Relaxed crystal structures

Ho2Te4O11 (C2/c), relaxed in r2SCAN:
{"group": "C2/c", "cell": {"a": 12.347, "b": 5.105, "c": 16.089, "beta": 105.7}, "sites": [["Ho", "8f", 0.1185, 0.2485, 0.0363], ["Te", "8f", 0.1212, 0.2201, 0.698], ["Te", "8f", 0.1286, 0.219, 0.3747], ["O", "4e", 0, 0.6507, 0.25], ["O", "8f", 0.0236, 0.0807, 0.5948], ["O", "8f", 0.0701, 0.3918, 0.4556], ["O", "8f", 0.147, 0.4435, 0.1664], ["O", "8f", 0.2081, 0.0458, 0.9471], ["O", "8f", 0.2464, 0.0624, 0.6258]]}

K2Bi4O11 (R-3c), relaxed in r2SCAN:
{"group": "R-3c", "cell": {"a": 6.669, "c": 37.742}, "sites": [["K", "12c", 0, 0, 0.3264], ["Bi", "18e", 0.3626, 0, 0.25], ["Bi", "6b", 0, 0, 0], ["O", "36f", 0.4116, 0.0486, 0.3043], ["O", "18e", 0.7408, 0, 0.25], ["O", "12c", 0, 0, 0.094]]}

Pb4La2O11 (P21/c), relaxed in r2SCAN:
{"group": "P2_1/n", "cell": {"a": 6.695, "b": 11.739, "c": 12.658, "beta": 80.97}, "sites": [["La", "4e", 0.8927, 0.2489, 0.1234], ["La", "4e", 0.8728, 0.9224, 0.134], ["Pb", "4e", 0.833, 0.5957, 0.1199], ["Pb", "4e", 0.4107, 0.4063, 0.1098], ["Pb", "4e", 0.3746, 0.7616, 0.1226], ["Pb", "4e", 0.3723, 0.0818, 0.1271], ["O", "4e", 0.0752, 0.7364, 0.0814], ["O", "4e", 0.1215, 0.413, 0.0519], ["O", "4e", 0.4883, 0.5872, 0.0728], ["O", "4e", 0.1871, 0.9439, 0.2253], ["O", "4e", 0.2123, 0.2251, 0.2109], ["O", "4e", 0.6432, 0.0872, 0.212], ["O", "4e", 0.7138, 0.4259, 0.16], ["O", "4e", 0.6748, 0.7506, 0.1765], ["O", "4e", 0.0896, 0.0837, 0.0574], ["O", "4e", 0.5437, 0.2385, 0.0602], ["O", "4e", 0.5189, 0.9244, 0.0729]]}

La2Ce4O11 (P21/c), relaxed in r2SCAN:
{"group": "P2_1/n", "cell": {"a": 6.777, "b": 11.792, "c": 12.952, "beta": 79.9}, "sites": [["La", "4e", 0.8821, 0.2494, 0.1248], ["La", "4e", 0.8749, 0.9194, 0.13], ["Ce", "4e", 0.8462, 0.5857, 0.1209], ["Ce", "4e", 0.3956, 0.4034, 0.118], ["Ce", "4e", 0.3785, 0.7641, 0.1262], ["Ce", "4e", 0.3747, 0.0834, 0.116], ["O", "4e", 0.0726, 0.7295, 0.0816], ["O", "4e", 0.0991, 0.4279, 0.0652], ["O", "4e", 0.5162, 0.5854, 0.0735], ["O", "4e", 0.2036, 0.9345, 0.2055], ["O", "4e", 0.2153, 0.237, 0.1986], ["O", "4e", 0.6439, 0.0832, 0.2091], ["O", "4e", 0.6872, 0.4195, 0.1742], ["O", "4e", 0.6733, 0.7482, 0.182], ["O", "4e", 0.0708, 0.087, 0.0613], ["O", "4e", 0.5599, 0.2423, 0.0559], ["O", "4e", 0.5522, 0.9215, 0.0632]]}

La2Cm4O11 (P21/c), relaxed in r2SCAN:
{"group": "P2_1/n", "cell": {"a": 6.708, "b": 11.741, "c": 12.953, "beta": 80.53}, "sites": [["La", "4e", 0.8817, 0.2466, 0.125], ["La", "4e", 0.8767, 0.921, 0.1294], ["Cm", "4e", 0.8472, 0.5847, 0.1189], ["Cm", "4e", 0.3942, 0.4056, 0.1169], ["Cm", "4e", 0.3788, 0.7624, 0.1256], ["Cm", "4e", 0.3802, 0.0824, 0.1189], ["O", "4e", 0.0787, 0.7342, 0.0812], ["O", "4e", 0.0967, 0.4273, 0.0679], ["O", "4e", 0.518, 0.586, 0.0702], ["O", "4e", 0.209, 0.9382, 0.2092], ["O", "4e", 0.2202, 0.2324, 0.2001], ["O", "4e", 0.6493, 0.0846, 0.2072], ["O", "4e", 0.6822, 0.4175, 0.1736], ["O", "4e", 0.6708, 0.75, 0.1809], ["O", "4e", 0.0737, 0.0862, 0.0613], ["O", "4e", 0.5589, 0.2385, 0.0555], ["O", "4e", 0.551, 0.9255, 0.065]]}

Tl2Ce4O11 (P21/c), relaxed in r2SCAN:
{"group": "P2_1/n", "cell": {"a": 6.702, "b": 11.51, "c": 12.647, "beta": 79.44}, "sites": [["Ce", "4e", 0.8767, 0.2497, 0.1283], ["Ce", "4e", 0.8758, 0.9151, 0.1287], ["Ce", "4e", 0.8408, 0.5844, 0.1174], ["Tl", "4e", 0.3914, 0.4018, 0.1171], ["Tl", "4e", 0.367, 0.7594, 0.1259], ["Ce", "4e", 0.377, 0.0811, 0.1189], ["O", "4e", 0.0499, 0.7345, 0.0695], ["O", "4e", 0.0844, 0.4271, 0.0722], ["O", "4e", 0.5118, 0.5834, 0.0821], ["O", "4e", 0.1923, 0.9284, 0.1926], ["O", "4e", 0.2025, 0.2329, 0.1966], ["O", "4e", 0.6615, 0.0848, 0.2057], ["O", "4e", 0.6913, 0.4103, 0.183], ["O", "4e", 0.6819, 0.7566, 0.188], ["O", "4e", 0.0404, 0.0881, 0.0628], ["O", "4e", 0.5768, 0.2379, 0.0546], ["O", "4e", 0.588, 0.9288, 0.0593]]}

La2Ce4O11 (C2/m), relaxed in r2SCAN:
{"group": "C2/m", "cell": {"a": 6.792, "b": 11.731, "c": 13.019, "beta": 79.96}, "sites": [["La", "8j", 0.3772, 0.3319, 0.3714], ["Ce", "4i", 0.1042, 0, 0.1207], ["Ce", "8j", 0.6375, 0.1775, 0.1209], ["Ce", "4i", 0.3665, 0, 0.3866], ["O", "8j", 0.5511, 0.1449, 0.2848], ["O", "4i", 0.1125, 0, 0.2848], ["O", "8j", 0.319, 0.1584, 0.0669], ["O", "4i", 0.7953, 0, 0.0669], ["O", "8j", 0.4424, 0.333, 0.1729], ["O", "4i", 0.6819, 0, 0.4357], ["O", "8j", 0.6926, 0.3376, 0.433]]}

Cs2Bi4O11 (C2/m), relaxed in r2SCAN:
{"group": "C2/m", "cell": {"a": 20.721, "b": 8.036, "c": 7.672, "beta": 95.74}, "sites": [["Cs", "4i", 0.0078, 0.5, 0.753], ["Cs", "4i", 0.2326, 0.5, 0.5075], ["Bi", "4i", 0.0754, 0, 0.1211], ["Bi", "4i", 0.072, 0, 0.6009], ["Bi", "8j", 0.174, 0.2574, 0.9383], ["O", "4i", 0.0244, 0, 0.8471], ["O", "4i", 0.1193, 0, 0.3716], ["O", "4i", 0.1658, 0, 0.0083], ["O", "4i", 0.1571, 0.5, 0.8553], ["O", "4h", 0, 0.1704, 0.5], ["O", "8j", 0.0885, 0.2545, 0.0728], ["O", "8j", 0.1288, 0.2019, 0.6882], ["O", "8j", 0.2372, 0.2873, 0.167]]}

Rb2Sb4O11 (C2/m), relaxed in r2SCAN:
{"group": "C2/m", "cell": {"a": 19.613, "b": 7.604, "c": 7.244, "beta": 95.32}, "sites": [["Rb", "4i", 0.0091, 0.5, 0.7557], ["Rb", "4i", 0.2359, 0.5, 0.5077], ["Sb", "4i", 0.0758, 0, 0.1169], ["Sb", "4i", 0.0716, 0, 0.5984], ["Sb", "8j", 0.1745, 0.2569, 0.9364], ["O", "4i", 0.0232, 0, 0.8452], ["O", "4i", 0.1167, 0, 0.3677], ["O", "4i", 0.1667, 0, 0.0096], ["O", "4i", 0.161, 0.5, 0.8606], ["O", "4h", 0, 0.1705, 0.5], ["O", "8j", 0.0888, 0.2538, 0.0697], ["O", "8j", 0.1286, 0.1967, 0.6911], ["O", "8j", 0.2366, 0.287, 0.1663]]}

Rb2Bi4O11 (C2/m), relaxed in r2SCAN:
{"group": "C2/m", "cell": {"a": 20.563, "b": 7.984, "c": 7.598, "beta": 94.85}, "sites": [["Rb", "4i", 0.0125, 0.5, 0.7599], ["Rb", "4i", 0.2398, 0.5, 0.5074], ["Bi", "4i", 0.0753, 0, 0.1195], ["Bi", "4i", 0.0726, 0, 0.5981], ["Bi", "8j", 0.1742, 0.2587, 0.9348], ["O", "4i", 0.0248, 0, 0.8457], ["O", "4i", 0.1211, 0, 0.3675], ["O", "4i", 0.1662, 0, 0.005], ["O", "4i", 0.1579, 0.5, 0.8435], ["O", "4h", 0, 0.1723, 0.5], ["O", "8j", 0.0869, 0.2568, 0.0685], ["O", "8j", 0.1308, 0.201, 0.6826], ["O", "8j", 0.2354, 0.2888, 0.1685]]}

K2Sb4O11 (R-3c), relaxed in r2SCAN:
{"group": "R-3c", "cell": {"a": 6.338, "c": 36.012}, "sites": [["K", "12c", 0, 0, 0.325], ["Sb", "18e", 0.3625, 0, 0.25], ["Sb", "6b", 0, 0, 0], ["O", "36f", 0.4224, 0.0544, 0.3033], ["O", "18e", 0.7476, 0, 0.25], ["O", "12c", 0, 0, 0.0937]]}

K2Sb4O11 (Pmma), relaxed in r2SCAN:
{"group": "Pmma", "cell": {"a": 19.941, "b": 7.58, "c": 7.197}, "sites": [["K", "4j", 0.0185, 0.5, 0.7511], ["K", "2f", 0.25, 0.5, 0.4355], ["K", "2e", 0.25, 0, 0.3908], ["Sb", "4i", 0.0761, 0, 0.0961], ["Sb", "4i", 0.0689, 0, 0.5816], ["Sb", "8l", 0.1737, 0.2575, 0.8855], ["O", "4i", 0.0214, 0, 0.8417], ["O", "4i", 0.1152, 0, 0.3401], ["O", "4i", 0.1688, 0, 0.9687], ["O", "4j", 0.1548, 0.5, 0.8257], ["O", "4h", 0, 0.1718, 0.5], ["O", "8l", 0.0928, 0.2535, 0.054], ["O", "8l", 0.12, 0.2004, 0.6658], ["O", "4k", 0.25, 0.2933, 0.0656], ["O", "4k", 0.25, 0.229, 0.7144]]}
